Relaxed structures: amorphous In73Zn18Zr9 oxide

A learned potential made each cell by melting and quenching, and DFT then relaxed it at 0 K.

A cell of the glass, with its volume free (In30O60Zn7Zr4), relaxed in r2SCAN+rVV10:
101
Lattice="10.9458 0 0 0 10.9458 0 0 0 10.9458" pbc="T T T"
O 7.979 7.785 0.104
O 1.683 8.494 0.119
In 4.709 0.77 0.212
O 8.723 4.813 0.176
In 3.39 4.04 0.34
O 0.872 4.891 0.696
O 7.908 1.773 0.786
In 6.955 3.571 0.769
O 3.47 6.1 0.77
In 1.557 1.253 1.248
O 4.992 2.901 1.241
O 6.539 5.622 1.338
In 1.485 6.796 1.283
Zn 6.78 8.83 1.308
O 4.814 8.369 1.468
In 10.399 9.422 1.495
O 6.133 10.677 1.48
In 8.643 6.34 1.691
O 2.377 3.13 1.894
O 3.5 0.684 1.952
O 10.473 7.433 1.968
In 4.885 6.39 2.343
Zn 7.548 0.737 2.373
O 10.901 2.087 2.495
O 0.849 10.561 2.531
In 0.586 4.015 2.587
Zn 4.515 10.07 2.602
O 9.122 10.502 2.788
O 7.674 7.86 2.873
O 9.728 5.098 3.057
In 3.908 2.594 3.215
O 1.929 7.411 3.259
O 4.159 4.879 3.74
O 8.335 1.978 3.794
Zr 10.329 0.898 3.994
O 7.026 5.004 4.189
In 10.846 6.685 4.186
O 4.901 7.496 4.156
In 1.686 9.352 4.155
O 1.307 5.025 4.271
O 3.556 10.32 4.349
O 6.556 10.345 4.299
Zn 6.791 6.865 4.419
In 8.382 9.233 4.409
O 5.393 2.315 4.61
In 8.777 4.014 4.623
O 10.494 8.655 4.766
O 2.448 2.631 4.861
In 3.107 6.429 4.904
Zn 5.092 9.276 4.998
O 0.863 0.072 5.326
In 7.03 1.184 5.291
O 10.446 2.67 5.304
In 5.495 4.27 5.37
O 9.064 0.056 5.575
Zn 2.755 0.893 5.625
O 10.136 5.452 5.743
O 7.792 7.765 5.775
O 2.236 8.145 5.842
Zr 1.192 3.801 6.074
O 7.764 3.317 6.417
O 5.088 6.11 6.511
O 2.475 5.28 6.678
In 10.503 9.931 6.742
O 5.091 9.017 6.902
In 9.52 2.363 7.241
O 3.749 0.391 7.256
O 6.853 1.114 7.331
O 4.923 3.669 7.349
O 1.728 2.25 7.438
In 6.541 7.565 7.427
In 3.092 9.238 7.395
In 9.7 6.133 7.607
O 10.702 4.015 7.896
O 9.997 8.305 7.972
Zr 3.902 5.65 8.122
O 10.074 0.622 8.206
O 7.732 5.954 8.171
O 1.284 9.903 8.218
In 3.64 2.253 8.349
Zr 6.698 3.006 8.3
In 5.719 10.605 8.262
O 7.213 9.215 8.581
O 2.801 7.441 8.669
In 1.095 0.931 8.966
O 8.554 2.773 9.142
In 0.804 8.031 9.215
O 3.154 4.159 9.288
O 5.244 6.878 9.284
O 5.473 1.617 9.383
O 10.714 6.263 9.458
Zn 8.761 8.846 9.539
O 4.4 9.992 9.821
O 6.127 4.184 9.86
In 10.512 4.236 10.071
In 7.031 6.087 10.136
In 9.183 1.119 10.285
O 2.722 1.413 10.274
In 3.905 8.105 10.513
O 0.121 2.053 10.57
O 9.858 10.102 10.594

A cell of the glass, with its volume free (In30O59Zn8Zr3), relaxed in r2SCAN+rVV10:
100
Lattice="10.8988 0 0 0 10.8988 0 0 0 10.8988" pbc="T T T"
O 1.201 1.785 0.209
O 1.076 9.496 0.428
O 6.588 8.947 0.503
In 5.771 2.309 0.562
O 3.869 3.05 0.612
O 9.363 1.537 0.726
O 9.317 9.584 0.874
In 7.622 4.893 1.008
In 5.085 7.493 0.994
O 1.573 4.37 1.134
O 0.011 6.996 1.148
In 7.883 0.142 1.507
O 5.769 0.472 1.494
In 2.864 9.651 1.468
O 9.549 4.27 1.553
O 3.782 5.95 1.782
In 2.336 2.411 1.945
In 1.729 6.188 2.191
O 6.534 6.381 2.17
O 6.413 3.647 2.296
Zn 9.878 2.434 2.387
In 10.598 8.622 2.43
O 2.932 0.407 2.716
O 4.585 8.797 2.667
O 1.872 8.248 2.832
In 4.85 4.932 3.229
Zn 9.841 5.385 3.153
O 8.414 1.567 3.333
O 0.646 2.286 3.326
O 7.419 9.922 3.323
In 7.24 7.884 3.381
O 10.612 10.395 3.421
In 5.255 10.689 3.416
O 9.261 7.271 3.502
O 3.219 3.457 3.56
O 0.738 5.519 3.881
Zn 1.274 0.379 4.102
In 7.252 3.098 4.281
O 5.715 1.495 4.438
In 3.369 8.27 4.395
O 3.991 6.362 4.605
In 8.931 10.86 4.631
In 1.314 3.73 4.692
O 8.836 4.602 4.77
O 5.534 4.142 5.076
In 4.016 2.465 5.284
O 6.986 7.365 5.342
O 4.732 9.678 5.323
O 2.231 1.176 5.573
In 8.925 6.597 5.704
O 2.078 9.147 5.765
O 10.204 0.218 6.207
O 7.824 2.329 6.225
O 7.535 10.287 6.22
Zn 6.47 0.964 6.281
O 2.772 4.003 6.257
O 9.76 8.428 6.284
In 4.466 5.483 6.426
O 0.264 3.28 6.594
In 6.151 8.721 6.738
O 10.836 5.966 6.785
In 0.824 7.921 6.821
O 4.722 1.334 6.949
In 9.12 3.71 6.908
In 3.271 10.59 6.881
In 0.548 1.31 7.33
O 8.167 5.499 7.526
O 2.692 6.359 7.489
Zr 1.445 4.804 7.71
O 5.404 6.967 7.659
In 9.108 9.888 7.677
O 5.077 4.242 8.055
O 4.663 9.56 8.169
O 2.122 0.65 8.394
Zn 4.951 2.474 8.451
O 1.698 8.579 8.596
O 7.268 9.253 8.727
Zn 9.499 6.106 8.788
O 9.987 0.476 8.898
In 6.502 5.448 8.924
In 3.699 7.71 8.901
O 9.723 3.346 9.042
O 9.886 8.143 9.107
O 2.179 3.719 9.271
O 0.339 5.669 9.466
O 4.633 1.176 9.809
Zn 2.716 1.805 9.826
Zn 8.532 2.037 9.79
Zr 5.701 10.259 9.921
O 5.013 6.195 10.226
Zr 0.741 7.704 10.211
O 7.209 0.73 10.255
O 6.952 3.635 10.313
O 8.042 6.236 10.286
In 8.263 8.318 10.424
O 2.507 6.842 10.543
In 0.111 3.846 10.671
In 3.341 4.903 10.734
O 4.078 9.114 10.742
In 10.762 0.181 10.798

A cell of the glass, with its volume free (In30O60Zn7Zr4), relaxed in r2SCAN+rVV10:
101
Lattice="11.0831 0 0 0 11.0831 0 0 0 11.0831" pbc="T T T"
O 8.242 2.441 0.148
O 8.875 10.46 0.185
O 2.326 9.008 0.547
O 10.861 1.407 0.729
In 6.367 3.317 0.799
O 10.041 4.73 0.938
O 4.502 4.319 1.029
O 5.41 9.529 1.006
Zn 2.14 10.872 0.983
O 3.45 1.157 1.205
In 8.775 1.003 1.481
O 1.022 6.769 1.461
O 1.62 3.386 1.614
In 7.393 8.971 1.557
In 8.342 5.541 1.829
In 5.045 0.168 2.161
In 5.013 6.183 2.194
In 0.437 5.023 2.435
O 6.94 7.011 2.356
O 7.137 11.019 2.447
In 3.507 3.117 2.546
In 1.901 8.334 2.493
O 7.256 3.922 2.645
O 1.153 10.482 2.604
In 0.565 1.752 2.663
O 5.237 2.053 3.099
O 3.753 7.585 3.107
O 9.819 0.878 3.279
O 8.768 9.161 3.275
O 9.72 5.824 3.415
O 4.629 4.674 3.701
O 10.806 3.38 3.825
O 2.248 1.966 3.9
O 4.122 10.382 3.892
O 0.383 8.092 4.023
In 10.697 10.101 3.976
Zn 9.317 7.556 4.067
O 1.715 5.124 4.22
Zr 6.325 3.273 4.353
In 7.55 10.639 4.498
O 7.409 1.62 4.9
In 4.523 8.551 4.881
Zn 9.385 1.664 5.099
In 2.805 0.274 5.198
In 9.611 4.646 5.169
In 1.358 3.301 5.403
Zn 4.218 5.555 5.433
In 1.178 6.758 5.413
O 5.682 6.91 5.469
O 7.692 4.25 5.603
O 0.929 10.607 5.591
O 9.347 10.727 5.581
O 8.859 6.916 5.792
O 6.356 9.646 5.881
O 3.107 7.191 6
O 5.185 3.738 6.132
O 10.44 2.733 6.3
O 2.619 1.875 6.5
O 11.004 5.457 6.564
O 3.754 9.848 6.59
In 7.108 7.699 6.72
O 2.43 4.418 7.012
O 0.6 8.137 7.146
In 10.642 10.031 7.085
In 6.869 4.38 7.525
Zr 3.918 2.991 7.595
In 9.822 6.924 7.689
In 2.641 8.468 7.652
O 8.939 8.808 7.704
Zr 5.541 10.386 7.792
O 4.973 1.292 8.031
Zn 9.861 2.058 8.013
O 7.674 6.182 8.219
In 0.919 4.755 8.371
O 6.301 8.605 8.547
O 10.065 0.227 8.616
O 8.174 3.078 8.566
O 5.109 4.506 8.68
O 7.216 11.02 8.816
O 10.937 3.162 9.275
O 4.124 10.129 9.3
O 10.493 5.957 9.362
O 2.739 7.434 9.385
Zr 8.315 9.452 9.518
Zn 7.267 1.645 9.631
O 3.121 2.92 9.562
O 10.703 8.842 9.913
Zn 6.757 6.611 9.986
In 3.94 1.015 10.108
O 1.77 0.63 10.243
In 9.231 4.178 10.206
In 3.827 5.098 10.21
O 1.769 5.077 10.274
In 0.862 7.212 10.534
In 10.956 10.817 10.463
In 1.301 2.734 10.733
In 4.155 8.586 10.694
O 7.831 8.013 10.823
O 5.766 1.591 10.911
O 7.393 5.018 10.994
O 4.981 6.706 11.037

A cell of the glass, with its volume free (In30O60Zn7Zr4), relaxed in r2SCAN+rVV10:
101
Lattice="10.9298 0 0 0 10.9298 0 0 0 10.9298" pbc="T T T"
O 0.606 2.16 0.046
O 0.933 4.868 0.146
O 0.857 7.674 0.121
O 5.067 10.536 0.185
O 3.285 2.031 0.478
O 9.2 4.149 0.468
In 5.498 5.12 0.506
In 2.471 6.326 0.532
In 7.308 8.249 0.889
Zn 4.002 9.122 0.943
In 1.758 0.567 1.082
In 5.403 1.475 1.102
O 10.784 10.455 1.276
O 7.428 1.957 1.409
O 9.219 7.407 1.355
Zr -0.001 3.536 1.509
In 8.957 0.475 1.651
O 5.165 3.426 1.839
O 4.011 5.783 1.857
In 0.462 8.586 2.011
O 2.467 9.699 2.043
O 6.956 5.34 2.124
O 5.334 8.375 2.242
O 7.788 9.795 2.208
In 3.181 3.202 2.455
In 8.077 3.555 2.556
O 1.776 6.952 2.568
O 9.894 2.113 2.695
O 1.405 4.185 2.807
Zn 8.444 6.39 2.846
O 1.868 1.552 2.921
O 9.825 4.951 2.898
O 4.764 0.603 3.043
In 3.727 7.304 3.364
Zn 5.552 4.729 3.539
In 6.152 9.89 3.507
In 2.845 10.824 3.881
In 0.511 5.797 3.951
O 10.783 7.958 3.98
Zn 0.209 1.635 4.276
O 6.972 3.505 4.32
O 4.039 3.415 4.382
O 7.011 0.548 4.529
O 4.888 6.173 4.647
O 7.791 6.946 4.56
O 3.017 8.777 4.732
In 5.376 1.859 4.862
O 0.944 10.792 4.943
Zn 9.172 8.135 5.019
O 5.823 8.927 5.338
O 1.693 5.897 5.637
O 3.794 0.566 5.713
O 9.431 2.005 5.69
O 1.304 2.521 5.684
In 1.054 8.817 5.662
In 2.67 4.028 5.895
Zr 6.243 6.964 5.894
O 10.012 4.775 6.013
O 8.825 9.724 5.974
In 8.094 3.821 6.082
Zr 8.088 0.636 6.209
In 4.157 9.483 6.514
Zn 1.899 0.768 6.695
O 6.527 2.151 6.717
O 10.392 7.882 6.703
O 6.83 5.223 6.898
In 10.712 2.98 7.183
O 4.208 4.46 7.184
O 2.174 9.645 7.326
In 0.149 5.99 7.369
O 4.672 7.451 7.438
O 7.322 7.692 7.696
Zr 8.956 8.929 7.982
O 0.591 1.315 8.064
O 1.298 4.227 8.054
O 8.29 10.894 8.088
In 5.379 3.074 8.24
O 8.836 3.498 8.25
In 3.443 5.999 8.288
O 5.105 10.15 8.28
O 1.658 6.907 8.442
O 3.464 2.143 8.498
In 7.632 5.752 8.745
O 9.534 6.53 8.949
O 10.544 9.388 9.114
In 5.614 8.327 9.177
In 1.654 8.756 9.293
In 3.957 0.44 9.515
Zn 7.119 0.07 9.646
In 10.754 0.43 9.705
O 6.499 4.257 9.708
O 6.106 1.698 9.806
In 2.145 3.27 9.773
O 7.516 9.149 9.94
In 8.083 2.821 10.133
O 3.6 4.944 10.128
O 2.024 10.666 10.088
O 3.627 7.985 10.28
O 8.918 0.928 10.49
O 6.432 6.801 10.466
In 10.207 6.218 10.86

A cell of the glass, with its volume free (In30O59Zn8Zr3), relaxed in r2SCAN+rVV10:
100
Lattice="10.9439 0 0 0 10.9439 0 0 0 10.9439" pbc="T T T"
In 8.421 3.449 0.033
In 3.906 1.706 0.13
O 10.092 4.798 0.071
O 3.143 8.15 0.111
In 7.633 0.282 0.338
In 1.453 9.401 0.317
O 1.85 2.26 0.367
Zn 1.068 4.047 0.444
O 3.321 10.658 0.696
Zr 10.225 6.705 0.896
O 9.152 1.707 1.026
O 1.557 5.888 1.037
O 5.72 0.725 1.196
In 7.289 8.186 1.177
O 0.501 0.123 1.324
O 4.771 3.283 1.443
O 4.615 5.953 1.558
O 0.173 8.335 1.736
Zn 2.977 7.084 1.949
O 8.352 9.979 1.991
O 8.444 6.787 2.134
O 7.708 3.696 2.151
O 0.268 3.297 2.265
Zn 10.241 10.011 2.347
In 1.538 1.6 2.517
In 4.336 10.288 2.466
In 6.243 2.13 2.635
O 5.961 8.82 2.654
In 9.427 2.507 3.024
O 10.566 5.947 3.119
In 4.409 4.561 3.314
O 3.292 8.607 3.258
In 1.24 4.702 3.433
In 7.83 5.376 3.506
O 2.815 0.424 3.575
O 2.795 3.139 3.685
O 5.456 0.408 3.916
O 7.93 1.302 3.892
O 2.825 5.966 3.864
In 7.225 10.177 3.876
O 0.441 9.601 4.032
O 5.894 5.84 4.079
In 10.342 7.782 4.05
In 4.995 7.689 4.204
O 0.038 1.447 4.255
O 5.616 3.052 4.429
Zn 2.327 9.75 4.744
O 8.854 3.846 4.769
O 8.879 9.321 4.843
In 3.972 1.635 4.964
O 8.621 6.677 5.02
O 6.266 8.987 5.458
In 10.302 10.646 5.529
In 7.374 2.427 5.637
O 0.817 4.429 5.616
In 2.223 6.376 5.943
O 3.858 7.702 5.912
In 9.911 5.375 5.962
O 0.282 7.162 5.952
In 0.282 2.482 6.052
O 3.547 10.726 6.105
In 7.841 8.014 6.409
O 9.456 1.417 6.507
O 0.971 10.07 6.718
Zn 5.321 10.157 6.743
O 4.091 2.361 6.92
O 6.705 0.685 7.047
O 3.625 5.231 6.966
O 7.219 3.273 7.532
O 6.601 6.648 7.479
O 9.285 8.808 7.65
O 1.446 2.122 7.676
Zr 4.609 6.99 7.697
In 2.445 0.253 7.855
O 9.387 5.342 7.909
In 0.424 8.416 7.936
O 2.251 7.372 7.992
In 2.885 3.666 8.057
O 4.829 8.932 8.234
In 8.476 1.361 8.346
In 5.584 2.045 8.345
Zn 7.477 5.093 8.268
Zn 10.572 4.454 9.055
O 4.172 0.576 9.203
O 9.886 2.618 9.385
O 1.524 4.611 9.366
Zn 8.743 8.96 9.47
O 1.2 10.552 9.481
O 4.322 6.105 9.58
O 4.334 3.314 9.664
O 9.151 10.841 9.768
O 7.093 1.883 9.925
In 2.193 6.56 9.948
O 0.381 7.745 10.042
O 7.022 4.847 10.226
In 4.555 9.587 10.164
In 10.935 1.125 10.463
O 6.608 9.431 10.56
O 8.744 7.6 10.723
Zr 5.148 4.842 10.909

A cell of the glass, with its volume free (In30O60Zn7Zr4), relaxed in r2SCAN+rVV10:
101
Lattice="10.9984 0 0 0 10.9984 0 0 0 10.9984" pbc="T T T"
In 2.212 0.466 0.06
O 1.073 2.215 0.142
In 5.544 5.192 0.288
O 3.19 9.566 0.496
O 8.763 8.193 0.563
In 7.626 2.117 0.661
O 10.651 5.396 0.688
O 3.197 4.209 1.044
In 1.692 5.865 0.996
O 0.604 7.949 1.067
O 6.026 3.348 1.187
O 0.712 10.6 1.292
O 6.476 0.507 1.433
O 3.92 1.2 1.359
In 7.752 9.84 1.392
Zn 4.864 7.839 1.55
In 9.819 6.909 1.859
O 3.008 7.336 2.016
Zr 4.356 2.987 2.274
O 5.321 5.904 2.272
Zr 1.91 9.129 2.308
O 8.876 1.99 2.356
O 6.064 8.983 2.512
Zr 10.568 0.818 2.631
O 9.366 10.032 2.615
In 5.067 10.995 2.949
O 8.419 5.988 3.11
O 1.136 1.891 3.256
O 1.483 5.432 3.327
O 3.363 9.988 3.418
In 6.66 5.157 3.723
In 3.666 6.23 3.711
O 10.646 7.524 3.771
O 0.824 10.23 3.815
O 6.154 3.153 3.909
Zn 1.569 3.618 3.934
O 3.703 4.163 3.914
O 4.062 1.567 3.967
In 7.767 1.779 4.155
O 6.632 0.014 4.463
In 10.027 9.444 4.539
In 2.249 0.612 4.649
O 9.683 0.753 4.582
In 6.403 8.683 4.554
O 5.546 6.7 4.847
O 2.675 7.664 4.902
In 9.216 6.339 5.002
In 0.997 6.466 5.143
O 8.309 8.367 5.281
In 4.377 2.947 5.526
O 10.475 4.472 5.558
O 2.169 2.638 5.69
O 7.626 5.252 5.789
O 7.928 2.255 6.225
O 5.333 9.329 6.153
Zn 6.197 0.028 6.484
O 10.466 7.225 6.497
O 2.538 10.692 6.545
In 9.405 0.819 6.648
In 3.477 8.624 6.587
O 10.439 9.998 6.616
O 1.777 5.626 6.909
In 6.095 6.212 6.92
In 8.902 3.986 7.001
O 4.956 4.345 6.971
O 5.107 1.567 7.066
In 0.897 3.642 7.065
In 8.97 8.582 7.391
O 7.89 10.547 7.523
Zn 1.023 10.06 7.737
O 10.411 2.223 7.794
O 4.383 7.033 7.859
Zn 3.586 0.528 7.966
O 7.442 7.333 8.072
O 1.958 8.39 8.076
In 3.359 5.259 8.313
O 10.3 5 8.428
In 0.541 6.769 8.379
Zr 5.867 2.982 8.495
O 7.436 4.117 8.473
O 2.204 3.574 8.636
O 4.333 9.94 8.905
O 10.12 8.174 9.128
Zn 7.783 10.922 9.383
O 0.735 10.794 9.51
O 4.759 4.211 9.64
O 3.621 1.419 9.706
In 3.46 8.212 9.707
O 6.57 1.479 9.754
In 10.587 1.624 9.852
O 2.217 6.394 9.927
In 7.194 7.641 10.099
In 9.255 4.872 10.198
Zn 2.706 3.158 10.415
O 9.088 2.878 10.485
O 6.721 9.651 10.475
In 5.081 0.074 10.605
O 5.129 7.239 10.717
O 9.188 0.096 10.75
In 10.553 9.363 10.792
O 7.545 5.75 10.911
